Relaxed crystal structures

SrNiIr (Imma), relaxed in r2SCAN+rVV10:
{"group": "Imma", "cell": {"a": 5.236, "b": 5.358, "c": 7.525}, "sites": [["Sr", "4e", 0, 0.25, 0.6235], ["Ni", "4a", 0, 0, 0], ["Ir", "4c", 0.25, 0.25, 0.25]]}

NaSrHg (I4/mmm), relaxed in r2SCAN+rVV10:
{"group": "I4/mmm", "cell": {"a": 4.653, "c": 17.902}, "sites": [["Na", "4c", 0, 0.5, 0], ["Sr", "4e", 0, 0, 0.1782], ["Hg", "4e", 0, 0, 0.3701]]}

NaSrHg (P4/nmm), relaxed in r2SCAN+rVV10:
{"group": "P4/nmm", "origin": 2, "cell": {"a": 4.186, "c": 11.779}, "sites": [["Sr", "2c", 0.25, 0.25, 0.8024], ["Hg", "2c", 0.25, 0.25, 0.0779], ["Na", "2c", 0.25, 0.25, 0.4189]]}

SrRuP (P4/nmm), relaxed in r2SCAN+rVV10:
{"group": "P4/nmm", "origin": 2, "cell": {"a": 4.008, "c": 8.976}, "sites": [["Sr", "2c", 0.25, 0.25, 0.298], ["Ru", "2a", 0.75, 0.25, 0], ["P", "2c", 0.25, 0.25, 0.8686]]}

SrTcP (P4/nmm), relaxed in r2SCAN+rVV10:
{"group": "P4/nmm", "origin": 2, "cell": {"a": 3.993, "c": 9.136}, "sites": [["Sr", "2c", 0.25, 0.25, 0.302], ["Tc", "2a", 0.75, 0.25, 0], ["P", "2c", 0.25, 0.25, 0.8596]]}
